Relaxed structures: amorphous Sb23Ge22Te42S13

A learned potential made each cell by melting and quenching, and DFT then relaxed it at 0 K.

A cell of the glass, with its volume free (Ge22S13Sb22Te41), relaxed in r2SCAN+rVV10:
98
Lattice="14.5242 0 0 0 14.5242 0 0 0 14.5242" pbc="T T T"
Ge 6.84 6.91 0.376
Te 1.487 11.62 0.373
Ge 7.344 12.524 0.541
Te 7.837 1.737 0.664
Ge 2.718 5.333 0.734
Te 1.458 1.411 0.808
S 12.682 13.985 0.83
S 6.843 10.314 0.905
Te 12.108 3.221 0.989
Ge 9.342 4.343 1.276
Te 10.373 11.37 1.497
Te 3.295 7.908 1.601
Te 10.427 7.108 1.838
S 7.114 5.196 2.021
Ge 13.695 1.046 2.329
Te 14.51 5.524 2.318
Te 13.939 9.365 2.294
Te 4.109 3.632 2.554
Ge 3.725 13.723 2.672
Sb 8.359 9.852 2.771
Ge 7.43 13.369 2.921
Sb 9.695 0.325 3.147
S 3.563 11.499 3.421
S 5.693 0.086 3.6
Ge 1.296 7.585 3.554
Sb 5.298 7.887 3.58
Ge 12.066 11.633 3.56
Sb 1.421 3.27 3.702
S 9.732 4.083 3.71
Ge 8.516 6.145 3.722
Sb 12.309 7.685 3.889
Te 0.124 13.289 3.951
Ge 4.58 5.431 4.419
S 7.548 11.59 4.352
Sb 8.158 2.317 4.619
Te 2.329 0.436 4.83
S 11.253 9.866 4.933
Te 13.029 2.634 5.173
Te 10.677 13.375 5.408
Sb 4.528 11.568 5.629
Te 2.315 5.206 5.73
Te 4.016 8.759 6.044
Te 6.3 4.634 6.176
Sb 13.225 14.467 6.195
Ge 4.379 2.594 6.486
Ge 12.908 10.77 6.473
Te 9.977 6.809 6.627
Sb 7.293 7.785 6.655
Te 14.384 8.552 6.776
Te 6.157 0.41 6.898
Te 9.756 2.274 6.937
Te 2.165 12.223 7.243
Sb 13.627 4.362 7.39
Te 7.816 10.47 7.565
Ge 2.031 9.626 8.002
S 0.584 2.702 8.455
S 4.153 2.828 8.803
Te 11.487 10.48 8.827
Sb 7.816 1.458 8.922
Te 2.395 6.445 9.054
Sb 3.925 14.201 9.156
Sb 11.526 3.868 9.297
Te 11.643 0.104 9.352
Sb 10.337 6.518 9.377
Sb 6.171 7.411 9.379
Sb 9.125 13.399 9.367
Ge 2.253 3.821 9.481
Te 7.355 4.764 9.545
Sb 12.834 8.031 9.691
Sb 13.479 12.451 9.819
Te 5.17 11.743 9.99
Te 8.13 9.354 10.114
S 5.638 0.793 10.84
Te 1.02 9.962 10.808
Te 13.499 5.055 11.033
Te 1.741 13.933 11.207
Ge 2.287 7.674 11.437
S 9.488 2.493 11.663
Ge 6.074 13.393 11.874
Te 2.534 3.134 11.965
Ge 7.784 4.009 12.043
Te 4.546 8.61 12.249
Te 11.561 8.525 12.257
Te 8.736 13.046 12.314
S 13.256 1.427 12.355
Sb 3.038 11.566 12.366
Te 12.525 12.212 12.441
Te 8.832 6.155 13.112
Ge 9.451 0.959 13.291
Ge 12.47 6.193 13.316
Sb 5.751 2.797 13.357
Sb 0.074 3.267 13.483
Te 4.968 5.547 13.464
Te 0.821 6.946 13.526
Sb 14.052 9.833 13.479
Ge 0.138 13.773 13.663
Ge 11.82 1.136 14.069
Te 4.871 13.396 14.234

A cell of the glass, with its volume free (Ge22S13Sb24Te43), relaxed in r2SCAN+rVV10:
102
Lattice="14.7999 0 0 0 14.7999 0 0 0 14.7999" pbc="T T T"
Te 6.133 10.474 0.126
Te 8.77 2.664 0.413
Ge 0.472 6.59 0.525
S 13.762 8.369 0.494
Sb 12.109 0.738 0.775
Ge 0.93 10.758 1.04
Te 13.534 13.085 0.988
Ge 3.551 3.493 1.202
Ge 7.925 4.913 1.489
Te 2.525 8.42 1.479
Ge 8.027 8.335 1.584
S 13.791 2.146 1.891
Sb 8.308 12.522 1.893
Te 2.682 12.644 1.922
Te 5.82 14.788 2.144
Sb 4.658 6.013 2.237
Ge 0.802 14.71 2.257
Te 9.793 6.427 2.412
Ge 5.032 10.011 2.654
Te 10.07 10.282 2.663
S 6.381 4.3 3.042
Te 3.035 1.748 3.24
Sb 8.045 1.697 3.174
S 6.304 8.125 3.273
Te 9.959 14.358 3.326
Te 14.181 6.047 3.559
Sb 12.487 12.316 3.634
Te 10.916 3.19 3.735
Sb 12.51 8.309 3.674
Te 14.63 10.34 3.718
Ge 13.342 2.142 4.183
Te 6.923 11.51 4.17
Sb 1.105 3.544 4.406
Ge 1.438 7.602 4.463
Ge 5.651 13.783 4.557
Te 3.297 5.574 4.832
Te 3.193 10.281 5.018
Te 13.432 14.504 5.195
Ge 9.591 10.721 5.488
Ge 3.799 12.703 5.799
Te 9.308 7.98 5.911
S 1.957 13.955 5.961
Te 6.834 0.722 6.139
Sb 9.921 4.06 6.301
Sb 12.245 8.282 6.623
Te 12.095 11.194 6.584
Ge 9.046 14.059 6.849
Sb 2.156 2.588 6.962
Te 12.427 5.029 7.094
Te 0.601 7.82 7.088
Sb 6.101 4.765 7.241
Sb 1.352 10.515 7.215
Te 10.622 1.508 7.437
Te 5.204 7.458 7.371
Te 7.053 11.268 7.861
Ge 4.619 12.123 8.054
Te 0.068 1.422 8.402
Sb 1.438 13.792 8.413
Te 2.107 4.885 8.634
Sb 8.08 8.095 8.561
S 3.191 10.56 8.924
Te 8.244 5.232 9.027
S 8.569 13.957 9.276
Te 4.089 14.375 9.281
Sb 4.473 3.514 9.383
Sb 9.823 11.699 9.534
Ge 11.485 5.521 9.663
S 13.759 6.469 10.041
Sb 4.288 7.761 10.03
Te 12.216 13.28 9.974
Te 10.509 8.574 10.178
Sb 10.136 0.783 10.356
S 12.424 3.372 10.422
S 14.239 10.022 10.358
Te 7.391 1.985 10.932
Te 6.51 8.969 11.322
Te 5.015 5.343 11.438
Sb 14.732 4.659 11.529
Ge 13.959 8.197 11.574
Te 6.201 12.78 11.639
Ge 13.847 11.894 11.783
Sb 8.78 11.536 12.316
Ge 8.987 8.087 12.4
Te 9.469 5.344 12.527
Te 1.373 7.054 12.532
Te 2.449 14.723 12.578
Sb 11.578 3.338 12.728
Ge 3.475 2.56 12.83
Te 2.549 10.972 12.866
Ge 6.983 0.215 13.007
Ge 7.17 3.875 13.02
Te 13.652 0.995 13.148
Te 9.635 14.134 13.134
Te 11.787 10.951 13.351
S 13.199 5.057 13.468
Sb 12.084 8.172 13.511
Sb 4.134 8.792 13.769
Sb 4.3 12.838 14.084
S 1.728 3.207 14.457
Ge 1.093 0.916 14.631
S 4.969 2.365 14.616
Te 6.555 6.401 14.606

A cell of the glass, with its volume free (Ge22S13Sb24Te43), relaxed in r2SCAN+rVV10:
102
Lattice="14.7829 0 0 0 14.7829 0 0 0 14.7829" pbc="T T T"
Sb 1.092 3.251 0.186
Ge 13.989 1.245 0.287
Ge 7.379 9.805 0.271
Sb 0.825 10.425 0.309
Te 13.023 11.418 0.701
Te 11.572 2.2 0.88
Te 14.624 7.828 0.85
Ge 8.081 12.716 1.052
Te 6.655 7.505 1.253
Te 3.171 1.704 1.661
S 8.72 10.683 1.856
Sb 4.733 4.093 2.099
Te 2.572 6.045 2.058
Sb 12.321 8.923 2.085
Te 14.314 14.304 2.263
Sb 11.36 14.542 2.465
Te 2.383 11.396 2.589
S 14.688 3.399 2.777
Te 8.643 4.098 2.785
Te 12.191 5.902 2.868
Te 8.205 14.369 3.12
Ge 5.463 0.249 3.32
Ge 1.13 5.002 3.95
Ge 14.193 1.563 4.09
Te 5.599 10.025 4.074
Te 9.198 7.826 4.185
Te 10.909 11.807 4.341
Te 14.285 9.174 4.48
Sb 2.651 9.328 4.492
S 5.614 2.175 4.647
Ge 10.199 5.288 4.684
S 5.509 6.125 4.672
Sb 11.621 1.271 4.927
Sb 8.054 2.354 4.896
Sb 13.917 6.434 5.154
Ge 6.734 7.933 5.179
S 2.55 3.886 5.287
Te 14.613 12.994 5.35
Ge 8.416 12.322 5.518
Te 4.514 13.618 5.521
Sb 1.402 0.555 5.566
Sb 11.049 9.37 6.05
Ge 12.097 13.626 6.101
Sb 14.063 3.457 6.761
Sb 5.703 11.325 6.793
Sb 5.518 5.258 6.986
Te 8.153 4.162 7.114
Te 1.566 7.348 7.054
Te 8.898 14.414 7.148
Te 2.878 10.789 7.157
Ge 5.616 0.53 7.492
Sb 1.81 4.592 7.633
Te 9.041 10.417 7.703
Te 6.568 7.861 7.763
Te 13.831 10.818 7.83
Te 11.184 6.933 8.094
Sb 0.691 1.241 8.265
Ge 10.822 12.935 8.257
Te 3.523 1.98 8.441
Sb 12.287 4.468 8.798
Te 12.621 0.165 9.025
Sb 3.405 8.539 9.198
Te 5.372 13.206 9.328
Sb 13.751 8.411 9.356
Ge 9.417 1.824 9.801
Ge 13.753 12.688 9.785
Te 6.78 2.374 10.276
Te 14.557 5.385 10.295
Te 1.502 13.249 10.36
Te 8.253 6.23 10.512
Te 3.983 5.85 10.601
Sb 11.499 9.507 10.843
S 9.457 14.363 10.876
Te 5.594 9.721 10.954
Te 1.309 9.199 11.115
Sb 7.405 13.024 11.345
Sb 13.802 2.988 11.623
Ge 6.063 7.259 11.552
S 10.219 2.995 11.781
Te 12.711 11.783 11.98
Te 1.775 2.425 12.14
Ge 6.482 0.601 12.173
Ge 11.476 5.905 12.203
Ge 2.036 6.817 12.438
S 4.283 0.561 12.516
Sb 8.125 4.137 12.512
Ge 1.063 14.659 12.507
S 12.282 8.159 12.816
Te 8.696 9.43 12.861
S 13.671 0.124 13.085
Sb 10.127 0.48 13.354
Te 13.26 4.579 13.89
Ge 5.308 6.88 13.901
S 3.405 8.041 13.926
Te 4.871 4.315 14.02
S 1.942 13.734 14.333
Te 7.642 1.417 14.398
Te 9.879 5.722 14.437
Ge 10.571 8.369 14.446
S 9.745 12.963 14.352
Ge 4.145 14.473 14.641
Te 5.781 11.898 14.778

A cell of the glass, with its volume free (Ge22S13Sb22Te41), relaxed in r2SCAN+rVV10:
98
Lattice="14.5747 0 0 0 14.5747 0 0 0 14.5747" pbc="T T T"
S 13.737 5.537 0.308
Sb 0.457 12.895 0.375
Te 3.583 8.545 0.467
Ge 9.933 13.962 0.736
Ge 12.496 3.527 0.767
Ge 11.754 10.901 0.809
Te 5.253 5.073 0.999
Te 3.769 13.044 0.976
Te 0.085 1.984 1.326
Sb 6.58 12.227 1.293
S 7.566 8.372 1.476
Te 11.135 8.249 1.638
Sb 6.778 1.495 2.017
Te 9.691 1.663 2.04
Ge 5.529 9.409 2.104
Te 9.666 11.953 2.331
Sb 7.57 6.051 2.414
Te 1.806 5.762 2.545
Ge 13.265 6.706 2.516
Te 13.504 11.686 2.861
S 3.454 2.156 2.961
Ge 1.471 3.207 3.137
Te 11.61 4.489 3.211
S 6.697 13.966 3.252
Ge 14.124 9.214 3.383
Ge 4.672 4.029 3.605
S 6.77 3.034 3.893
S 1.715 9.29 3.914
Te 5.122 7.461 3.981
Te 12.595 0.449 4.169
Sb 10.293 9.183 4.254
Ge 9.798 14.509 4.387
Te 2.226 14.048 4.977
Sb 1.923 7.108 5.069
Sb 4.88 12.107 5.211
Te 7.556 10.85 5.268
Te 9.172 6.954 5.504
Sb 12.391 2.951 5.593
Te 0.747 3.108 5.681
Te 13.65 6.594 5.657
Sb 12.767 9.269 5.78
Te 9.266 2.191 5.986
Sb 6.628 8.424 6.25
Sb 0.692 12.179 6.34
Te 10.831 12.198 6.327
S 4.419 2.384 6.469
Ge 12.93 13.721 6.488
Te 3.844 9.957 6.792
Sb 3.574 4.668 7.157
Te 5.491 13.748 7.434
Ge 3.095 0.549 7.457
Te 6.29 5.209 7.726
S 12.508 0.819 7.995
Sb 6.354 2.357 8.129
S 0.82 8.775 8.111
Ge 10.248 1.187 8.159
Te 11.845 8.766 8.671
Te 11.685 4.831 8.755
Ge 14.042 6.992 8.869
Sb 9.68 6.901 9.019
Ge 10.254 11.537 8.963
Te 1.64 12.612 9.018
Ge 4.275 11.406 9.113
Te 8.811 13.97 9.402
Te 0.539 3.143 9.527
Ge 2.965 4.095 9.768
Ge 10.373 2.903 9.903
Te 7.242 9.44 9.859
Ge 0.977 10.099 9.92
Te 12.577 12.6 10.102
Te 4.441 1.916 10.206
S 8.405 3.625 10.743
Te 3.355 9.22 10.684
S 10.113 7.081 11.419
Sb 13.219 10.017 11.433
S 4.693 12.996 11.49
Te 5.849 5.567 11.557
Ge 3.065 5.912 11.574
Te 0.072 7.206 11.625
Ge 10.617 13.755 11.639
Te 11.731 1.712 11.704
Sb 7.211 11.843 11.736
Ge 8.438 8.49 12.05
Sb 0.092 2.973 12.364
Te 1.175 13.974 12.362
Sb 12.794 5.276 12.563
Te 9.76 10.678 12.792
Sb 3.835 0.066 13.127
Sb 8.63 3.119 13.189
Sb 5.707 3.36 13.243
Sb 3.586 10.796 13.243
Te 2.436 4.111 13.462
S 6.088 10.469 13.496
Ge 6.873 7.271 13.723
Te 7.737 14.169 13.78
Te 0.147 10.263 13.951
Te 12.292 13.821 14.128
Te 9.121 5.678 14.422

A cell of the glass, with its volume free (Ge22S13Sb24Te43), relaxed in r2SCAN+rVV10:
102
Lattice="14.797 0 0 0 14.797 0 0 0 14.797" pbc="T T T"
Sb 12.654 1.519 0.214
Te 11.913 8.127 0.427
Sb 9.684 13.312 0.67
Te 10.989 3.724 1.004
Te 1.61 2.197 1.153
Te 4.113 13.374 1.216
S 9.793 10.844 1.28
Sb 9.485 6.826 1.351
Te 0.942 10.558 1.432
Te 6.712 5.398 1.487
Sb 4.261 3.517 1.621
S 4.02 8.472 1.689
Te 7.515 0.047 1.76
S 14.351 5.278 1.828
Sb 7.955 9.358 2.03
Sb 1.567 7.885 2.088
Ge 13.178 8.048 2.868
Te 14.789 13.803 3.046
Te 11.205 14.3 3.001
Ge 12.579 4.449 3.09
Sb 2.814 0.261 3.188
Te 12.573 10.677 3.305
Sb 13.71 1.783 3.548
Sb 5.066 7.224 3.491
Ge 4.116 11.4 3.464
Te 5.292 1.824 3.734
Te 3.015 5.288 3.651
Ge 9.003 0.565 3.828
S 6.369 11.994 3.773
Te 11.205 6.631 4.037
Te 8.981 3.151 4.317
Ge 1.386 8.72 4.685
S 0.978 2.222 4.89
Ge 14.445 10.526 5.195
Ge 0.653 12.855 5.373
Te 3.273 13.107 5.45
Te 3.833 9.292 5.482
Te 9.098 9.861 5.525
S 12.517 1.54 5.709
Ge 11.313 11.514 5.726
Ge 7.421 11.855 5.737
S 13.969 6.147 5.87
Te 8.535 14.248 6.194
Ge 1.093 7.064 6.49
Ge 14.565 1.418 6.633
Ge 5.333 0.663 6.808
S 12.941 10.087 6.83
Sb 8.968 3.119 7.158
Sb 2.959 5.215 7.16
S 14.776 14.012 7.211
Te 6.083 3.284 7.261
Te 9.095 5.899 7.303
S 5.935 11.501 7.377
S 3.13 1.409 7.583
Sb 4.922 7.4 7.596
Sb 12.882 4.971 7.753
Te 0.216 3.227 8.486
Te 0.756 8.815 8.497
Te 10.507 11.96 8.65
Ge 10.069 9.245 8.734
Te 2.599 12.44 9.032
Ge 3.398 0.134 9.366
Te 12.305 0.861 9.514
Ge 3.057 7.933 9.454
Te 5.991 0.18 9.591
Sb 7.007 12.037 9.603
Ge 12.893 11.082 9.823
Ge 5.886 3.482 9.988
Te 2.334 5.427 9.957
Ge 8.835 5.898 10.085
Sb 13.847 6.577 10.056
Te 5.997 6.096 10.228
Te 7.845 9.247 10.372
Te 8.429 3.196 10.718
Ge 4.523 11.639 10.657
Te 11.919 8.693 10.827
Sb 10.233 14.014 10.959
Te 2.203 1.431 11.337
Te 11.652 4.861 11.298
Sb 0.9 10.917 11.504
Ge 12.302 2.369 11.584
Te 3.972 9.179 11.615
Sb 14.601 13.607 11.563
Ge 4.326 2.875 12.017
Te 12.139 12.349 12.312
S 4.332 12.99 12.417
Te 8.025 12.858 12.716
Sb 8.848 10.088 12.979
S 14.015 2.37 13.071
Te 10.417 1.219 13.18
Te 9.078 6.782 13.227
Te 3.318 4.856 13.362
Te 0.695 7.431 13.35
Sb 6.059 6.212 13.511
Sb 7.748 3.885 13.604
Te 5.776 1.66 13.826
Sb 14.232 9.876 13.799
Sb 2.718 11.547 13.762
Ge 2.888 0.462 14.241
Te 0.658 13.62 14.263
Sb 13.294 5.708 14.437
Te 6.458 9.743 14.449
